Relaxed structures: Fm-3m Pb(111) on F-43m BAs(111)B

4 cells of Pb(111) on 4 of BAs(111)B, with [1-10] along [10-1]; the film is strained by −3.7% and −3.7% in the plane and +4.2% along its normal. The learned potential PET-MAD placed the film on the substrate, for up to three pairs of terminations. DFT then relaxed up to 6 Å on each side of the interface, with the rest of the substrate held and the rest of the film rigid, and the same atoms of each slab alone.

The interface (As32B32Pb20), relaxed in r2SCAN+rVV10:
84
Lattice="6.7606 0 0 -3.3803 5.8548 0 0 0 50.4" pbc="T T F"
As -1.663 2.957 6.86
B 3.592 2.073 8.348
B -0.207 2.083 8.36
B -1.673 4.651 8.412
B 1.708 4.896 8.643
As 0.042 0.033 8.872
As 3.377 0.029 8.871
As 1.701 2.927 8.872
As 5.051 2.939 9.505
B 0.003 0.014 11.076
B 3.379 0.015 11.075
B 1.688 2.916 11.094
B 5.073 2.915 11.424
As 1.693 0.97 11.794
As 3.355 3.919 11.847
As 5.07 0.942 11.855
As 0.022 3.932 11.852
B 1.69 0.976 13.909
B 5.07 0.976 13.909
B 0 3.903 13.909
B 3.38 3.903 13.909
As 0 1.952 14.599
As 3.38 1.952 14.599
As -1.69 4.879 14.599
As 1.69 4.879 14.599
B 0 1.952 16.669
B 3.38 1.952 16.669
B -1.69 4.879 16.669
B 1.69 4.879 16.669
As 0 0 17.359
As 3.38 0 17.359
As -1.69 2.927 17.359
As 1.69 2.927 17.359
B 0 0 19.429
B 3.38 0 19.429
B -1.69 2.927 19.429
B 1.69 2.927 19.429
As 1.69 0.976 20.119
As 5.07 0.976 20.119
As 0 3.903 20.119
As 3.38 3.903 20.119
B 1.69 0.976 22.189
B 5.07 0.976 22.189
B 0 3.903 22.189
B 3.38 3.903 22.189
As 0 1.952 22.879
As 3.38 1.952 22.879
As -1.69 4.879 22.879
As 1.69 4.879 22.879
B 3.381 1.951 24.844
B 0.001 1.95 24.995
B -1.69 4.879 24.994
B 1.693 4.88 24.994
As 3.382 0.049 25.642
As 1.734 2.903 25.643
As 5.028 2.902 25.642
As -3.379 5.854 25.673
B 3.382 0.839 27.56
B 2.42 2.505 27.562
B 4.344 2.506 27.56
B -3.377 5.853 27.729
As 1.63 0.936 28.594
As 5.137 0.937 28.589
As 3.384 3.975 28.594
Pb 1.689 0.983 31.43
Pb 5.052 0.987 31.416
Pb 3.373 3.902 31.43
Pb -0.004 3.906 31.911
Pb 3.392 0.008 34.683
Pb 1.727 2.91 34.686
Pb 5.072 2.919 34.683
Pb -3.343 5.837 34.725
Pb 0.065 1.918 37.556
Pb 3.445 1.918 37.556
Pb -1.625 4.845 37.556
Pb 1.755 4.845 37.556
Pb 1.754 0.947 40.58
Pb 5.134 0.947 40.58
Pb 0.063 3.874 40.58
Pb 3.444 3.874 40.58
Pb -1.609 2.899 43.48
Pb 1.771 2.899 43.48
Pb -3.299 5.826 43.48
Pb 0.081 5.826 43.48

The strained slab of Fm-3m Pb(111) alone (Pb20), relaxed in r2SCAN+rVV10:
20
Lattice="6.7606 0 0 -3.3803 5.8548 0 0 0 25.6" pbc="T T F"
Pb 1.711 0.978 6.912
Pb 5.091 0.977 6.91
Pb 0.02 3.905 6.913
Pb 3.401 3.904 6.911
Pb -1.642 2.905 9.77
Pb 1.739 2.905 9.772
Pb -3.331 5.832 9.77
Pb 0.049 5.833 9.771
Pb 0.049 1.929 12.799
Pb 3.43 1.929 12.799
Pb -1.641 4.856 12.799
Pb 1.74 4.856 12.799
Pb 1.738 0.958 15.823
Pb 5.118 0.958 15.823
Pb 0.048 3.885 15.823
Pb 3.428 3.885 15.823
Pb -1.625 2.91 18.723
Pb 1.755 2.91 18.723
Pb -3.315 5.837 18.723
Pb 0.065 5.837 18.723

The interface (As32B32Pb20), relaxed in r2SCAN+rVV10:
84
Lattice="6.7606 0 0 -3.3803 5.8548 0 0 0 48" pbc="T T F"
B 1.694 1.057 6.611
B 0.07 3.866 6.61
B 3.316 3.871 6.612
As -0.113 1.885 6.753
As 3.495 1.893 6.751
As -1.687 4.883 6.812
As 1.692 5.016 6.751
B -0.004 1.949 8.901
B 3.39 1.949 8.901
B 1.693 4.89 8.9
B -1.687 4.881 8.958
As -0.001 0.005 9.607
As 3.387 0.005 9.607
As -1.688 2.926 9.607
As 1.693 2.931 9.592
B 0 0 11.664
B 3.38 0 11.664
B -1.69 2.927 11.664
B 1.69 2.927 11.664
As 1.69 0.976 12.354
As 5.07 0.976 12.354
As 0 3.903 12.354
As 3.38 3.903 12.354
B 1.69 0.976 14.424
B 5.07 0.976 14.424
B 0 3.903 14.424
B 3.38 3.903 14.424
As 0 1.952 15.114
As 3.38 1.952 15.114
As -1.69 4.879 15.114
As 1.69 4.879 15.114
B 0 1.952 17.184
B 3.38 1.952 17.184
B -1.69 4.879 17.184
B 1.69 4.879 17.184
As 0 0 17.874
As 3.38 0 17.874
As -1.69 2.927 17.874
As 1.69 2.927 17.874
B 0 0 19.944
B 3.38 0 19.944
B -1.69 2.927 19.944
B 1.69 2.927 19.944
As 1.69 0.976 20.634
As 5.07 0.976 20.634
As 0 3.903 20.634
As 3.38 3.903 20.634
B 1.688 0.98 22.695
B 5.06 0.978 22.707
B 0.002 3.906 22.697
B 3.383 3.909 22.705
As -0.006 1.952 23.367
As 3.367 1.961 23.405
As -1.682 4.887 23.385
As 1.692 4.879 23.397
B -0.028 1.941 25.415
B 3.359 1.958 25.496
B -1.684 4.887 25.456
B 1.686 4.887 25.477
As 0.012 0.004 26.149
As 5.063 2.935 26.126
As 3.386 0.008 26.168
As 1.628 2.924 26.169
B 1.221 2.868 28.185
Pb 0.556 0.427 28.915
Pb -1.141 3.053 28.858
Pb 3.841 0.027 28.975
Pb 2.644 3.405 29.951
Pb -0.952 5.507 32.502
Pb 0.721 2.558 32.607
Pb 2.443 5.54 32.584
Pb 4.207 2.533 32.657
Pb -0.909 1.605 35.47
Pb 2.472 1.605 35.47
Pb -2.599 4.532 35.47
Pb 0.781 4.532 35.47
Pb 0.78 0.634 38.494
Pb 4.16 0.634 38.494
Pb -0.91 3.561 38.494
Pb 2.47 3.561 38.494
Pb 0.797 2.586 41.395
Pb 4.177 2.586 41.395
Pb -0.893 5.513 41.395
Pb 2.487 5.513 41.395
